Relaxed structures from a DFT study of these cases:
- the reaction MoCl5 → MoCl4* + Cl* on wurtzite CoO(0001) with 5.7 bridging OH per nm² (a model of cobalt's native oxide)
- MoCl5 adsorbed on wurtzite CoO(0001) with 5.7 bridging OH per nm² (a model of cobalt's native oxide)

They can include metastable forms and reference structures, such as a clean host or a free molecule. Learned potentials proposed many of the starting structures, and made any amorphous part.

A slab (Co48H16O56, net moment 2 μB), relaxed in r2SCAN+rVV10 with the first 40 atoms held:
120
Lattice="12.7368 0 0 -6.3684 11.0304 0 0 0 27.5" pbc="T T F"
H 1.754 0.906 6.001
H 8.122 0.905 6.001
H 0.161 3.662 6
H 6.529 3.664 6.001
H -1.429 6.42 6.001
H 4.937 6.42 6.001
H -3.023 9.176 6.001
H 3.343 9.178 6.001
O 1.616 0.842 6.953
O 7.983 0.842 6.953
O 4.662 0.851 7.036
O 11.029 0.853 7.035
O 0.023 3.598 6.952
O 3.07 3.609 7.035
O 6.391 3.6 6.953
O 9.437 3.61 7.036
O -1.568 6.356 6.953
O 1.477 6.366 7.036
O 4.799 6.357 6.953
O 7.845 6.368 7.035
O -3.161 9.113 6.953
O -0.115 9.124 7.035
O 3.206 9.114 6.953
O 6.253 9.126 7.036
Co -0.131 1.685 7.573
Co 6.238 1.686 7.574
Co -1.722 4.443 7.574
Co 4.645 4.444 7.574
Co -3.314 7.199 7.574
Co 3.053 7.201 7.574
Co -4.906 9.958 7.574
Co 1.46 9.959 7.574
Co 3.228 1.888 7.74
Co 9.595 1.89 7.74
Co 1.635 4.645 7.739
Co 8.002 4.647 7.74
Co 0.044 7.403 7.741
Co 6.411 7.405 7.74
Co -1.55 10.16 7.74
Co 4.818 10.162 7.739
O -0.073 1.82 9.524
O 6.333 1.8 9.511
O -1.665 4.584 9.522
O 4.72 4.625 9.543
O -3.246 7.36 9.511
O 3.161 7.35 9.535
O 1.571 10.035 9.526
O -4.841 10.116 9.516
O 3.212 1.87 9.702
O 9.55 1.87 9.701
O 1.613 4.584 9.697
O 7.956 4.608 9.693
O 0.003 7.333 9.686
O 6.332 7.341 9.674
O -1.574 10.128 9.687
O 4.767 10.148 9.704
Co 1.556 0.934 10.131
Co 7.927 0.864 10.115
Co -0.054 3.672 10.126
Co 6.309 3.652 10.121
Co -1.656 6.433 10.147
Co -3.231 9.208 10.129
Co 3.169 9.18 10.243
Co 1.594 6.429 10.343
Co 4.72 6.428 10.286
Co 7.945 6.459 10.342
Co 6.35 9.173 10.331
Co 4.787 0.932 10.401
Co 11.12 0.944 10.408
Co 3.201 3.7 10.435
Co 9.534 3.704 10.4
Co -0.006 9.178 10.367
O 8.007 0.663 12.02
O 6.319 3.457 12.027
O -0.068 3.635 12.048
O -3.23 9.162 12.042
O 1.568 0.918 12.051
O -1.694 6.38 12.062
O 3.284 9.101 12.214
O 1.556 6.408 12.346
O 7.987 6.35 12.332
O 4.92 6.481 12.275
O -0.071 9.102 12.314
O 6.275 9.481 12.319
O 4.784 0.897 12.365
O 11.07 0.993 12.411
O 3.247 3.745 12.413
O 9.492 3.71 12.409
Co 3.216 7.211 12.524
Co 6.675 7.699 12.571
Co 6.49 1.686 12.77
Co 0.045 1.868 12.763
Co -1.569 4.612 12.767
Co -3.195 7.385 12.796
Co 1.597 9.926 12.795
Co -4.685 10.182 12.779
Co 9.352 1.818 12.896
Co 7.754 4.514 12.897
Co 4.945 4.612 12.859
Co 3.099 1.818 13.037
Co 1.468 4.524 13.036
Co -1.727 10.038 13.033
Co -0.2 7.268 13.061
Co 4.709 10.181 13.169
O 1.421 2.663 14.081
O -0.189 5.4 14.092
O -1.812 8.161 14.119
O -3.334 10.963 14.111
O 7.841 1.936 14.242
O 6.349 4.696 14.287
H 7.691 2.676 14.841
H 6.354 5.488 14.834
O 4.215 10.123 14.786
O 1.741 10.244 14.771
H 7.932 0.17 14.883
H 2.788 10.171 14.909
H 1.316 2.633 15.035
H -0.299 5.383 15.046
H -1.914 8.166 15.073
H -3.467 10.887 15.059
